Relaxed crystal structures

Sr5As3Cl (P63/mcm), relaxed in r2SCAN+rVV10:
{"group": "P6_3/mcm", "cell": {"a": 9.046, "c": 7.272}, "sites": [["Sr", "4d", "1/3", "2/3", 0], ["Sr", "6g", 0.262, 0, 0.25], ["As", "6g", 0.6087, 0, 0.25], ["Cl", "2b", 0, 0, 0]]}

Sr4GeN4 (C2/c), relaxed in r2SCAN+rVV10:
{"group": "C2/c", "cell": {"a": 6.687, "b": 11.854, "c": 8.474, "beta": 105.73}, "sites": [["Sr", "8f", 0.1479, 0.1126, 0.4416], ["Sr", "8f", 0.2343, 0.3541, 0.134], ["Ge", "4e", 0, 0.6245, 0.25], ["N", "8f", 0.0478, 0.2697, 0.5921], ["N", "8f", 0.2465, 0.4606, 0.8401]]}

Sr4GeN4 (P-1), no spin, relaxed in r2SCAN+rVV10:
{"group": "P-1", "cell": {"a": 6.48, "b": 8.56, "c": 7.037, "alpha": 98.32, "beta": 121.47, "gamma": 97.02}, "sites": [["Sr", "2i", 0.0559, 0.9491, 0.2756], ["Sr", "2i", 0.1618, 0.369, 0.4343], ["Sr", "2i", 0.247, 0.4402, 0.0206], ["Sr", "2i", 0.3904, 0.8614, 0.0884], ["Ge", "2i", 0.3908, 0.7502, 0.6399], ["N", "2i", 0.2233, 0.9079, 0.6757], ["N", "2i", 0.2593, 0.1641, 0.1647], ["N", "2i", 0.2766, 0.6623, 0.3251], ["N", "2i", 0.3084, 0.5943, 0.7781]]}

Sr4TiN4 (P-1), relaxed in r2SCAN+rVV10:
{"group": "P-1", "cell": {"a": 6.281, "b": 6.413, "c": 9.209, "alpha": 72.46, "beta": 80.27, "gamma": 67.87}, "sites": [["Sr", "2i", 0.219, 0.4327, 0.3383], ["Sr", "2i", 0.2237, 0.9608, 0.1192], ["Sr", "2i", 0.269, 0.7784, 0.5311], ["Sr", "2i", 0.2768, 0.5084, 0.9326], ["Ti", "2i", 0.2747, 0.1537, 0.7447], ["N", "2i", 0.0368, 0.2906, 0.8881], ["N", "2i", 0.0937, 0.1788, 0.5832], ["N", "2i", 0.4651, 0.3494, 0.6909], ["N", "2i", 0.4689, 0.8357, 0.8497]]}
